Relaxed surfaces of Ho4AgPd3As4 (Pm)

Miller indices refer to the conventional cell with roughly a = 7.1 Å, b = 4.1 Å, c = 8.0 Å, beta = 90.1°. A slab's termination, or an adsorbate's site, needn't be the most stable one. Unless it was free, the lattice is the bulk crystal's, which may come from another functional.

A (210) slab (4 Ag, 16 As, 16 Ho and 12 Pd atoms), relaxed in r2SCAN with the first 24 atoms held:
48
Lattice="8.0162 0 0 0.1537 10.8029 0 0 0 24.6577" pbc="T T F"
As 0.986 4.244 10.341
As 3.138 9.608 10.384
Ho 1.475 1.37 10.542
Ho 2.494 6.804 10.505
Ag 3.55 3.725 10.944
Pd 0.594 9.187 10.874
Pd 4.468 0.881 11.11
Pd 7.583 6.309 11.08
Ho 6.534 3.262 11.481
Ho 5.665 8.686 11.456
As 7.001 0.419 11.646
As 5.071 5.839 11.625
As 0.986 7.347 13.011
As 2.984 1.908 13.055
Ho 1.475 4.472 13.213
Ho 2.494 9.907 13.175
Pd 0.44 1.486 13.545
Ag 3.55 6.827 13.615
Pd 4.468 3.984 13.78
Pd 7.583 9.411 13.75
Ho 5.511 0.986 14.126
Ho 6.534 6.365 14.152
As 7.001 3.522 14.317
As 5.071 8.942 14.296
As 0.985 1.177 7.668
As 3.099 6.514 7.666
Ho 2.384 3.746 7.883
Ho 1.761 9.097 7.902
Ag 3.6 0.58 8.078
Pd 0.614 6.121 8.459
Pd 7.493 3.202 8.64
Pd 4.646 8.645 8.614
As 7.176 8.213 8.742
Ho 6.489 0.24 8.779
As 4.973 2.805 8.78
Ho 5.652 5.718 8.772
Ho 2.354 2.119 15.855
As 3.015 4.951 15.904
Ho 1.479 7.482 15.947
As 0.961 10.368 15.87
Pd 0.474 4.617 16.014
Pd 7.38 1.646 16.174
Pd 4.486 7.082 16.235
Ag 3.464 9.776 16.546
Ho 5.555 4.055 16.742
Ho 6.407 9.421 16.751
As 4.9 1.229 16.988
As 6.966 6.602 17.031

A (001) slab (2 Ag, 8 As, 8 Ho and 6 Pd atoms), relaxed in r2SCAN with the first 10 atoms held:
24
Lattice="4.0938 0 0 0 7.049 0 0 0 30.8635" pbc="T T F"
Pd 0 2.468 12.65
As 0 5.278 13.104
Ho 2.047 0.246 13.637
Ho 2.047 3.7 14.577
As 0 1.766 15.179
Ag 0 6.019 15.684
Pd 2.047 0.929 16.646
As 2.047 5.123 17.186
Ho 0 3.125 17.737
Ho 0 6.662 18.684
Ag 0 1.197 7.262
Pd 2.047 1.017 8.968
As 2.047 5.235 9.184
Ho 0 3.259 9.571
Ho 0 6.741 10.492
As 2.047 1.783 11.311
Pd 2.047 4.496 11.71
As 2.047 1.564 19.179
Pd 2.047 4.376 19.665
Pd 0 2.395 20.565
As 0 5.175 21.21
Ho 2.047 0.145 21.699
Ho 2.047 3.454 22.457
As 0 1.616 23.065

A (101) slab (2 Ag, 8 As, 8 Ho and 6 Pd atoms), relaxed in r2SCAN with the first 12 atoms held:
24
Lattice="4.0938 0 0 0 10.7895 0 0 0 24.4802" pbc="T T F"
Pd 2.047 9.461 10.052
As 0 5.007 10.355
Pd 2.047 3.357 10.715
Ho 0 0.962 11.102
Ho 2.047 6.749 11.389
As 0 8.9 11.574
As 2.047 1.902 12.906
Ho 0 4.017 13.076
Ho 2.047 9.855 13.429
Ag 0 7.479 13.852
As 2.047 5.763 14.192
Pd 0 1.285 14.419
As 2.047 7.927 7.689
Ho 0 9.969 7.974
Ho 2.047 5.142 8.201
Ag 0 2.874 8.349
As 2.047 1.045 8.919
Pd 0 7.331 9.264
Pd 2.047 3.452 15.266
Pd 2.047 7.887 15.714
As 0 9.714 15.733
Ho 0 5.619 16.28
Ho 2.047 0.83 16.521
As 0 2.892 16.858

A (013) slab (5 Ag, 20 As, 20 Ho and 15 Pd atoms), relaxed in r2SCAN with the first 17 atoms held:
60
Lattice="7.049 0 0 -0.1748 14.665 0 0 0 25.1598" pbc="T T F"
As 5.297 0.083 10.643
Ho 3.7 9.894 10.695
Ho 6.837 2.616 10.778
Ho 0.246 5.952 12.144
Ho 3.125 13.335 12.222
As 1.757 1.18 12.324
As 1.766 8.509 12.318
Pd 2.468 3.698 12.437
Pd 0.929 11.025 12.427
Pd 4.523 1.447 12.733
Ag 6.019 8.785 12.741
As 5.278 3.946 12.817
Ho 3.7 6.466 12.932
As 5.123 11.32 12.88
Ho 6.662 13.853 13.015
Ho 0.246 2.523 14.382
Ho 3.125 9.907 14.459
As 1.796 7.986 7.692
As 1.906 0.636 7.789
Ho 0.218 12.814 7.768
Ag 6.137 0.806 8.049
Ho 3.4 5.594 7.959
Pd 2.514 10.47 8.192
Pd 0.986 3.016 8.281
As 5.371 3.581 8.294
As 5.224 10.887 8.254
Pd 4.372 8.244 8.381
Ho 3.686 13.375 8.503
Ho 6.911 5.994 8.567
Ho 0.218 9.372 9.661
Ho 3.351 2.083 9.789
As 1.814 4.632 10.124
As 1.743 11.962 10.12
Pd 2.366 7.182 10.214
Pd 0.945 14.453 10.217
Pd 4.635 4.845 10.507
As 5.302 7.368 10.531
Ag 5.977 12.176 10.5
As 1.8 5.075 14.534
As 1.552 12.432 14.599
Pd 2.411 0.293 14.655
Pd 0.967 7.639 14.669
As 5.249 0.55 15.029
Ag 5.886 5.31 14.957
Pd 4.486 12.675 14.954
As 5.144 7.86 15.065
Ho 3.673 3.021 15.386
Ho 6.7 10.408 15.475
Ho 3.14 6.46 16.638
Ho -0.023 13.802 16.607
Pd 0.757 4.32 16.709
Pd 2.495 11.499 16.735
As 1.722 1.553 16.877
As 1.67 8.903 16.923
Pd 4.378 9.317 16.99
Ag 6.075 2.001 17.326
Ho 6.675 7.045 17.33
Ho 3.545 14.211 17.255
As 5.208 4.527 17.448
As 5.077 11.788 17.43

A (210) slab (4 Ag, 16 As, 16 Ho and 12 Pd atoms), relaxed in r2SCAN with the first 24 atoms held:
48
Lattice="8.0162 0 0 0.1537 10.8029 0 0 0 24.6577" pbc="T T F"
As 4.9 1.229 6.42
As 6.966 6.602 6.377
Ho 5.555 4.055 6.666
Ho 6.407 9.421 6.657
Ag 3.464 9.776 6.862
Pd 7.38 1.646 7.234
Pd 4.486 7.082 7.173
Pd 0.474 4.617 7.393
As 3.015 4.951 7.503
Ho 1.479 7.482 7.461
As 0.961 10.368 7.537
Ho 2.354 2.119 7.552
As 7.001 3.522 9.091
As 5.071 8.942 9.112
Ho 5.511 0.986 9.281
Ho 6.534 6.365 9.256
Pd 4.468 3.984 9.627
Pd 7.583 9.411 9.657
Ag 3.55 6.827 9.793
Pd 0.44 1.486 9.863
Ho 1.475 4.472 10.195
Ho 2.494 9.907 10.233
As 2.984 1.908 10.353
As 0.986 7.347 10.396
As 7.017 0.435 11.818
As 5.06 5.838 11.797
Ho 6.522 3.269 11.969
Ho 5.698 8.704 12.039
Pd 7.527 6.338 12.235
Pd 4.488 0.916 12.256
Ag 3.614 3.665 12.569
Pd 0.536 9.146 12.651
Ho 1.491 1.366 12.894
Ho 2.533 6.851 12.873
As 1.044 4.282 13.005
As 3.09 9.644 12.95
Ho 5.65 5.769 14.638
Ho 6.503 0.291 14.68
As 5.016 2.865 14.736
Pd 7.535 3.262 14.736
As 7.156 8.263 14.779
Pd 4.627 8.712 14.768
Pd 0.601 6.167 14.864
Ag 3.618 0.623 15.342
Ho 2.388 3.809 15.519
Ho 1.774 9.148 15.5
As 3.087 6.57 15.717
As 1.005 1.237 15.757

A (210) slab with C added as an adsorbate (4 Ag, 16 As, 1 C, 16 Ho and 12 Pd atoms), relaxed in r2SCAN with the first 24 atoms held:
49
Lattice="8.0162 0 0 0.1537 10.8029 0 0 0 24.6577" pbc="T T F"
As 4.9 1.229 6.42
As 6.966 6.602 6.377
Ho 5.555 4.055 6.666
Ho 6.407 9.421 6.657
Ag 3.464 9.776 6.862
Pd 7.38 1.646 7.234
Pd 4.486 7.082 7.173
Pd 0.474 4.617 7.393
As 3.015 4.951 7.503
Ho 1.479 7.482 7.461
As 0.961 10.368 7.537
Ho 2.354 2.119 7.552
As 7.001 3.522 9.091
As 5.071 8.942 9.112
Ho 5.511 0.986 9.281
Ho 6.534 6.365 9.256
Pd 4.468 3.984 9.627
Pd 7.583 9.411 9.657
Ag 3.55 6.827 9.793
Pd 0.44 1.486 9.863
Ho 1.475 4.472 10.195
Ho 2.494 9.907 10.233
As 2.984 1.908 10.353
As 0.986 7.347 10.396
As 7.028 0.424 11.83
As 5.061 5.817 11.805
Ho 6.507 3.272 11.997
Ho 5.727 8.684 11.999
Pd 7.51 6.326 12.173
Pd 4.497 0.903 12.256
Ag 3.602 3.633 12.58
Pd 0.582 9.133 12.651
Ho 2.542 6.78 12.817
Ho 1.495 1.35 12.932
As 1.017 4.251 12.987
As 3.148 9.612 12.973
Ho 6.545 0.263 14.688
Pd 7.516 3.263 14.745
Ho 5.397 5.84 14.742
As 7.147 8.218 14.74
As 4.996 2.876 14.789
Pd 0.584 6.166 14.769
Pd 4.636 8.746 14.794
C 2.909 6.477 15.047
Ag 3.535 0.674 15.22
Ho 2.377 4.065 15.527
Ho 1.839 8.799 15.544
As 0.998 1.257 15.756
As 3.7 7.005 16.764

A (210) slab with C added as an adsorbate (4 Ag, 16 As, 1 C, 16 Ho and 12 Pd atoms), relaxed in r2SCAN with the first 24 atoms held:
49
Lattice="8.0162 0 0 0.1537 10.8029 0 0 0 24.6577" pbc="T T F"
As 0.985 1.177 6.418
As 3.099 6.514 6.416
Ho 2.384 3.746 6.633
Ho 1.761 9.097 6.652
Ag 3.6 0.58 6.828
Pd 0.614 6.121 7.209
Pd 7.493 3.202 7.39
Pd 4.646 8.645 7.364
Ho 6.489 0.24 7.529
As 4.973 2.805 7.53
Ho 5.652 5.718 7.522
As 7.176 8.213 7.492
As 0.986 4.244 9.091
As 3.138 9.608 9.134
Ho 1.475 1.37 9.292
Ho 2.494 6.804 9.255
Pd 0.594 9.187 9.624
Ag 3.55 3.725 9.694
Pd 7.583 6.309 9.83
Pd 4.468 0.881 9.86
Ho 6.534 3.262 10.231
Ho 5.665 8.686 10.206
As 7.001 0.419 10.396
As 5.071 5.839 10.375
As 3.001 1.898 11.84
As 1.008 7.34 11.794
Ho 1.486 4.429 12.004
Ho 2.48 9.89 11.996
Pd 0.508 1.462 12.219
Ag 3.523 6.795 12.368
Pd 4.435 4.058 12.515
Pd 7.627 9.484 12.515
Ho 5.507 0.961 12.897
Ho 6.574 6.386 12.896
As 6.941 3.502 13.026
As 5.084 8.938 12.999
Ho 2.422 2.131 14.654
Pd 0.476 4.619 14.705
As 3.017 4.963 14.652
Ho 1.353 7.425 14.721
As 0.953 10.364 14.673
Pd 7.433 1.714 14.865
Pd 4.489 7.161 14.961
C 6.998 6.587 15.141
Ag 3.476 9.815 15.209
Ho 6.427 9.323 15.535
Ho 5.669 4.347 15.559
As 4.95 1.245 15.712
As 6.189 6.85 16.907

A (210) slab with C added as an adsorbate (4 Ag, 16 As, 1 C, 16 Ho and 12 Pd atoms), relaxed in r2SCAN with the first 24 atoms held:
49
Lattice="8.0162 0 0 0.1537 10.8029 0 0 0 24.6577" pbc="T T F"
As 4.9 1.229 6.42
As 6.966 6.602 6.377
Ho 5.555 4.055 6.666
Ho 6.407 9.421 6.657
Ag 3.464 9.776 6.862
Pd 7.38 1.646 7.234
Pd 4.486 7.082 7.173
Pd 0.474 4.617 7.393
As 3.015 4.951 7.503
Ho 1.479 7.482 7.461
As 0.961 10.368 7.537
Ho 2.354 2.119 7.552
As 7.001 3.522 9.091
As 5.071 8.942 9.112
Ho 5.511 0.986 9.281
Ho 6.534 6.365 9.256
Pd 4.468 3.984 9.627
Pd 7.583 9.411 9.657
Ag 3.55 6.827 9.793
Pd 0.44 1.486 9.863
Ho 1.475 4.472 10.195
Ho 2.494 9.907 10.233
As 2.984 1.908 10.353
As 0.986 7.347 10.396
As 7.024 0.433 11.815
As 5.105 5.827 11.794
Ho 6.524 3.268 11.998
Ho 5.717 8.707 12.001
Pd 4.498 0.912 12.246
Pd 7.556 6.365 12.289
Ag 3.61 3.653 12.552
Pd 0.576 9.153 12.602
Ho 1.49 1.366 12.922
Ho 2.597 6.812 12.864
As 1.033 4.276 12.997
As 3.099 9.64 12.952
Ho 6.559 0.268 14.679
As 5.006 2.85 14.749
Pd 7.512 3.264 14.743
Ho 5.477 5.79 14.682
As 7.163 8.217 14.695
Pd 4.661 8.69 14.696
Pd 0.565 6.091 14.92
C 3.021 6.552 15.078
Ag 3.585 0.588 15.239
Ho 2.379 3.874 15.534
Ho 1.851 8.824 15.55
As 1.025 1.197 15.744
As 2.344 6.348 16.887

A (210) slab with CH3 added as an adsorbate (4 Ag, 16 As, 1 C, 3 H, 16 Ho and 12 Pd atoms), relaxed in r2SCAN with the first 24 atoms held:
52
Lattice="8.0162 0 0 0.1537 10.8029 0 0 0 24.6577" pbc="T T F"
As 0.985 1.177 6.418
As 3.099 6.514 6.416
Ho 2.384 3.746 6.633
Ho 1.761 9.097 6.652
Ag 3.6 0.58 6.828
Pd 0.614 6.121 7.209
Pd 7.493 3.202 7.39
Pd 4.646 8.645 7.364
Ho 6.489 0.24 7.529
As 4.973 2.805 7.53
Ho 5.652 5.718 7.522
As 7.176 8.213 7.492
As 0.986 4.244 9.091
As 3.138 9.608 9.134
Ho 1.475 1.37 9.292
Ho 2.494 6.804 9.255
Pd 0.594 9.187 9.624
Ag 3.55 3.725 9.694
Pd 7.583 6.309 9.83
Pd 4.468 0.881 9.86
Ho 6.534 3.262 10.231
Ho 5.665 8.686 10.206
As 7.001 0.419 10.396
As 5.071 5.839 10.375
As 2.974 1.885 11.832
As 0.976 7.327 11.822
Ho 1.476 4.45 11.997
Ho 2.466 9.87 11.955
Pd 0.479 1.449 12.234
Ag 3.51 6.784 12.399
Pd 4.442 4.034 12.538
Pd 7.627 9.439 12.625
Ho 5.486 0.964 12.853
Ho 6.521 6.376 12.921
As 6.963 3.502 13.018
As 5.096 8.923 12.995
Ho 2.336 2.146 14.612
As 3.004 4.934 14.6
As 0.963 10.385 14.69
Pd 0.442 4.58 14.763
Ho 1.495 7.455 14.842
Pd 7.393 1.677 14.894
Ag 3.524 10.034 14.97
Pd 4.387 7.359 15.085
Ho 5.555 4.035 15.463
Ho 6.439 9.423 15.495
As 4.935 1.239 15.769
As 6.926 6.578 15.79
C 2.992 7.63 16.842
H 2.4 6.709 17.003
H 2.324 8.487 17.035
H 3.706 7.647 17.663

A (210) slab with CH3 added as an adsorbate (4 Ag, 16 As, 1 C, 3 H, 16 Ho and 12 Pd atoms), relaxed in r2SCAN with the first 24 atoms held:
52
Lattice="8.0162 0 0 0.1537 10.8029 0 0 0 24.6577" pbc="T T F"
As 4.9 1.229 6.42
As 6.966 6.602 6.377
Ho 5.555 4.055 6.666
Ho 6.407 9.421 6.657
Ag 3.464 9.776 6.862
Pd 7.38 1.646 7.234
Pd 4.486 7.082 7.173
Pd 0.474 4.617 7.393
As 3.015 4.951 7.503
Ho 1.479 7.482 7.461
As 0.961 10.368 7.537
Ho 2.354 2.119 7.552
As 7.001 3.522 9.091
As 5.071 8.942 9.112
Ho 5.511 0.986 9.281
Ho 6.534 6.365 9.256
Pd 4.468 3.984 9.627
Pd 7.583 9.411 9.657
Ag 3.55 6.827 9.793
Pd 0.44 1.486 9.863
Ho 1.475 4.472 10.195
Ho 2.494 9.907 10.233
As 2.984 1.908 10.353
As 0.986 7.347 10.396
As 7.003 0.433 11.78
As 5.063 5.842 11.821
Ho 6.52 3.274 11.967
Ho 5.687 8.692 12.012
Pd 4.483 0.932 12.28
Pd 7.54 6.33 12.324
Ag 3.604 3.685 12.548
Pd 0.586 9.141 12.547
Ho 1.474 1.362 12.883
Ho 2.508 6.807 12.928
As 1.045 4.267 12.994
As 3.105 9.634 12.952
Ho 6.501 0.242 14.619
As 7.182 8.214 14.572
As 4.996 2.785 14.665
Pd 7.544 3.113 14.7
Ho 5.681 5.701 14.815
Pd 4.613 8.666 14.774
Pd 0.519 5.877 15.087
Ag 3.597 0.585 15.29
Ho 2.353 3.765 15.527
Ho 1.739 9.107 15.461
As 3.07 6.562 15.738
As 1.008 1.154 15.769
C 7.106 5.517 16.832
H 6.491 4.615 16.992
H 6.455 6.398 17.008
H 7.796 5.532 17.674

A (210) slab with CH3 added as an adsorbate (4 Ag, 16 As, 1 C, 3 H, 16 Ho and 12 Pd atoms), relaxed in r2SCAN with the first 24 atoms held:
52
Lattice="8.0162 0 0 0.1537 10.8029 0 0 0 24.6577" pbc="T T F"
As 4.9 1.229 6.42
As 6.966 6.602 6.377
Ho 5.555 4.055 6.666
Ho 6.407 9.421 6.657
Ag 3.464 9.776 6.862
Pd 7.38 1.646 7.234
Pd 4.486 7.082 7.173
Pd 0.474 4.617 7.393
As 3.015 4.951 7.503
Ho 1.479 7.482 7.461
As 0.961 10.368 7.537
Ho 2.354 2.119 7.552
As 7.001 3.522 9.091
As 5.071 8.942 9.112
Ho 5.511 0.986 9.281
Ho 6.534 6.365 9.256
Pd 4.468 3.984 9.627
Pd 7.583 9.411 9.657
Ag 3.55 6.827 9.793
Pd 0.44 1.486 9.863
Ho 1.475 4.472 10.195
Ho 2.494 9.907 10.233
As 2.984 1.908 10.353
As 0.986 7.347 10.396
As 7.006 0.438 11.829
As 5.057 5.846 11.787
Ho 6.518 3.266 11.957
Ho 5.696 8.719 11.993
Pd 4.493 0.916 12.334
Pd 7.531 6.338 12.252
Ag 3.587 3.683 12.512
Pd 0.546 9.156 12.653
Ho 1.482 1.359 12.896
Ho 2.515 6.834 12.882
As 1.026 4.264 13.009
As 3.102 9.654 12.966
As 5.001 2.873 14.637
Ho 5.639 5.693 14.626
As 7.126 8.199 14.692
Pd 4.554 8.495 14.693
Ho 6.469 0.294 14.766
Pd 7.538 3.233 14.763
Pd 0.587 6.109 14.91
Ag 3.568 0.602 15.277
Ho 2.368 3.787 15.512
Ho 1.677 9.088 15.453
As 1.006 1.188 15.788
As 3.06 6.535 15.763
C 5.14 0.019 16.852
H 5.874 9.891 16.911
H 5.811 0.871 17.068
H 4.609 10.786 17.698

A (210) slab (4 Ag, 16 As, 16 Ho and 12 Pd atoms), relaxed in r2SCAN with the first 24 atoms held:
48
Lattice="8.0162 0 0 0.1537 10.8029 0 0 0 24.6577" pbc="T T F"
As 0.985 1.177 6.418
As 3.099 6.514 6.416
Ho 2.384 3.746 6.633
Ho 1.761 9.097 6.652
Ag 3.6 0.58 6.828
Pd 0.614 6.121 7.209
Pd 7.493 3.202 7.39
Pd 4.646 8.645 7.364
Ho 6.489 0.24 7.529
As 4.973 2.805 7.53
Ho 5.652 5.718 7.522
As 7.176 8.213 7.492
As 0.986 4.244 9.091
As 3.138 9.608 9.134
Ho 1.475 1.37 9.292
Ho 2.494 6.804 9.255
Pd 0.594 9.187 9.624
Ag 3.55 3.725 9.694
Pd 7.583 6.309 9.83
Pd 4.468 0.881 9.86
Ho 6.534 3.262 10.231
Ho 5.665 8.686 10.206
As 7.001 0.419 10.396
As 5.071 5.839 10.375
As 2.971 1.889 11.841
As 0.976 7.323 11.811
Ho 1.475 4.437 12.016
Ho 2.479 9.88 11.99
Pd 0.48 1.447 12.232
Ag 3.513 6.794 12.346
Pd 4.402 4.037 12.573
Pd 7.635 9.437 12.588
Ho 5.483 0.951 12.85
Ho 6.512 6.357 12.905
As 6.94 3.493 13.019
As 5.101 8.944 12.991
Ho 2.35 2.089 14.63
Pd 0.443 4.567 14.74
As 2.988 4.925 14.712
Ho 1.465 7.449 14.731
As 0.959 10.349 14.695
Pd 7.384 1.642 14.87
Pd 4.466 7.064 14.974
Ag 3.464 9.748 15.257
Ho 5.544 4.022 15.484
Ho 6.395 9.39 15.491
As 4.909 1.194 15.719
As 6.943 6.568 15.778
